Relaxed surfaces of CsHfCuSe3 (Cmcm)

Miller indices refer to the conventional cell with roughly a = 3.9 Å, b = 15.9 Å, c = 10.2 Å. A slab's termination, or an adsorbate's site, needn't be the most stable one. Unless it was free, the lattice is the bulk crystal's, which may come from another functional.

A (130) slab (6 Cs, 6 Cu, 6 Hf and 18 Se atoms), relaxed in r2SCAN+rVV10 with the first 12 atoms held:
36
Lattice="9.8342 0 0 0 10.1592 0 0 0 25.1017" pbc="T T F"
Cu 4.555 2.54 11.316
Cs 8.515 2.54 11.816
Se 2.225 2.54 12.01
Se 5.565 0.496 12.056
Se 5.565 4.584 12.056
Hf 2.962 0 12.551
Hf 2.962 5.08 12.551
Se 0.359 5.575 13.045
Se 0.359 9.664 13.045
Se 3.7 7.619 13.091
Cs 7.244 7.619 13.286
Cu 1.369 7.619 13.786
Cs 0.872 2.54 8.456
Cu 6.714 2.54 8.749
Se 7.71 0.457 8.817
Se 7.71 4.622 8.817
Se 4.383 2.54 8.85
Se 5.781 7.619 9.463
Hf 5.306 0.063 9.586
Hf 5.306 5.017 9.586
Cs 9.506 7.619 9.727
Se 2.643 5.55 9.927
Se 2.643 9.688 9.927
Cu 3.635 7.619 10.666
Cu 2.289 2.54 14.435
Se 3.282 0.471 15.174
Se 3.282 4.609 15.174
Cs 6.252 2.54 15.375
Hf 0.619 5.142 15.516
Hf 0.619 10.097 15.516
Se 0.144 2.54 15.639
Se 8.048 5.537 16.285
Se 1.541 7.619 16.252
Se 8.048 9.702 16.285
Cu 9.044 7.619 16.353
Cs 5.053 7.619 16.646

A (130) slab (6 Cs, 6 Cu, 6 Hf and 18 Se atoms), relaxed in r2SCAN+rVV10 with the first 19 atoms held:
36
Lattice="9.8342 0 0 0 10.1592 0 0 0 25.1017" pbc="T T F"
Cs 0.872 2.54 7.206
Cu 6.714 2.54 7.499
Se 7.71 0.457 7.567
Se 4.383 2.54 7.6
Se 7.71 4.622 7.567
Se 5.781 7.619 8.213
Hf 5.306 0.063 8.336
Hf 5.306 5.017 8.336
Cs 9.506 7.619 8.477
Se 2.643 5.55 8.677
Se 2.643 9.688 8.677
Cu 3.635 7.619 9.416
Cu 4.555 2.54 10.066
Cs 8.515 2.54 10.566
Se 5.565 0.496 10.806
Se 2.225 2.54 10.76
Se 5.565 4.584 10.806
Hf 2.962 0 11.301
Hf 2.962 5.08 11.301
Se 0.304 5.625 11.512
Se 0.304 9.614 11.512
Cs 7.151 7.619 11.691
Se 3.687 7.619 11.85
Cu 1.322 7.619 12.412
Cu 2.134 2.54 13.167
Se 3.087 0.462 13.924
Se 3.087 4.618 13.924
Cs 6.058 2.54 14.043
Hf 0.41 5.156 14.012
Hf 0.41 10.083 14.012
Se 9.75 2.54 14.164
Se 7.824 5.545 14.71
Se 7.824 9.694 14.71
Se 1.315 7.619 14.848
Cu 8.822 7.619 14.829
Cs 4.88 7.619 15.293

A (130) slab with CO added as an adsorbate (1 C, 6 Cs, 6 Cu, 6 Hf, 1 O and 18 Se atoms), relaxed in r2SCAN+rVV10 with the first 19 atoms held:
38
Lattice="9.8342 0 0 0 10.1592 0 0 0 25.1017" pbc="T T F"
Cs 0.872 2.54 7.206
Cu 6.714 2.54 7.499
Se 7.71 0.457 7.567
Se 4.383 2.54 7.6
Se 7.71 4.622 7.567
Se 5.781 7.619 8.213
Hf 5.306 0.063 8.336
Hf 5.306 5.017 8.336
Cs 9.506 7.619 8.477
Se 2.643 5.55 8.677
Se 2.643 9.688 8.677
Cu 3.635 7.619 9.416
Cu 4.555 2.54 10.066
Cs 8.515 2.54 10.566
Se 5.565 0.496 10.806
Se 2.225 2.54 10.76
Se 5.565 4.584 10.806
Hf 2.962 0 11.301
Hf 2.962 5.08 11.301
Se 0.333 5.618 11.509
Se 0.31 9.597 11.516
Cs 7.167 7.599 11.703
Se 3.689 7.625 11.856
Cu 1.319 7.601 12.443
Cu 2.138 2.559 13.18
Se 3.081 0.474 13.933
Se 3.142 4.613 13.923
Cs 6.061 2.533 14.023
Hf 0.419 10.07 14.01
Se 9.721 2.521 14.094
Hf 0.434 5.152 14.083
Se 7.83 9.686 14.707
Se 7.86 5.536 14.838
Se 1.337 7.645 14.875
Cu 8.84 7.62 14.875
Cs 4.89 7.634 15.294
C 0.879 4.539 16.275
O 1.088 4.225 17.343

A (130) slab with CO added as an adsorbate (1 C, 6 Cs, 6 Cu, 6 Hf, 1 O and 18 Se atoms), relaxed in r2SCAN+rVV10 with the first 19 atoms held:
38
Lattice="9.8342 0 0 0 10.1592 0 0 0 25.1017" pbc="T T F"
Cs 0.872 2.54 7.206
Cu 6.714 2.54 7.499
Se 7.71 0.457 7.567
Se 4.383 2.54 7.6
Se 7.71 4.622 7.567
Se 5.781 7.619 8.213
Hf 5.306 0.063 8.336
Hf 5.306 5.017 8.336
Cs 9.506 7.619 8.477
Se 2.643 5.55 8.677
Se 2.643 9.688 8.677
Cu 3.635 7.619 9.416
Cu 4.555 2.54 10.066
Cs 8.515 2.54 10.566
Se 5.565 0.496 10.806
Se 2.225 2.54 10.76
Se 5.565 4.584 10.806
Hf 2.962 0 11.301
Hf 2.962 5.08 11.301
Se 0.304 5.628 11.484
Se 0.303 9.611 11.484
Cs 7.165 7.62 11.721
Se 3.677 7.619 11.859
Cu 1.301 7.619 12.41
Cu 2.113 2.539 13.17
Se 3.064 0.457 13.927
Se 3.063 4.621 13.927
Hf 0.383 5.153 13.976
Hf 0.384 10.086 13.976
Cs 6.052 2.538 14.077
Se 9.723 2.54 14.149
Se 7.817 5.6 14.615
Se 7.818 9.636 14.619
Se 1.244 7.619 14.842
Cs 4.823 7.617 15.32
Cu 8.777 7.617 15.585
C 8.304 7.607 17.344
O 7.731 7.598 18.332

A (130) slab with CO added as an adsorbate (1 C, 6 Cs, 6 Cu, 6 Hf, 1 O and 18 Se atoms), relaxed in r2SCAN+rVV10 with the first 19 atoms held:
38
Lattice="9.8342 0 0 0 10.1592 0 0 0 25.1017" pbc="T T F"
Cs 0.872 2.54 7.206
Cu 6.714 2.54 7.499
Se 7.71 0.457 7.567
Se 4.383 2.54 7.6
Se 7.71 4.622 7.567
Se 5.781 7.619 8.213
Hf 5.306 0.063 8.336
Hf 5.306 5.017 8.336
Cs 9.506 7.619 8.477
Se 2.643 5.55 8.677
Se 2.643 9.688 8.677
Cu 3.635 7.619 9.416
Cu 4.555 2.54 10.066
Cs 8.515 2.54 10.566
Se 5.565 0.496 10.806
Se 2.225 2.54 10.76
Se 5.565 4.584 10.806
Hf 2.962 0 11.301
Hf 2.962 5.08 11.301
Se 0.303 5.622 11.51
Se 0.304 9.612 11.511
Cs 7.145 7.619 11.69
Se 3.684 7.619 11.852
Cu 1.319 7.617 12.411
Cu 2.133 2.536 13.167
Se 3.085 0.457 13.926
Se 3.085 4.614 13.924
Cs 6.05 2.534 14.047
Hf 0.412 5.146 14.007
Hf 0.414 10.079 14.01
Se 9.746 2.533 14.155
Se 7.825 5.53 14.709
Se 7.826 9.695 14.709
Se 1.307 7.612 14.847
Cu 8.809 7.612 14.823
Cs 4.883 7.614 15.331
C 7.468 7.61 17.657
O 8.436 7.608 18.239
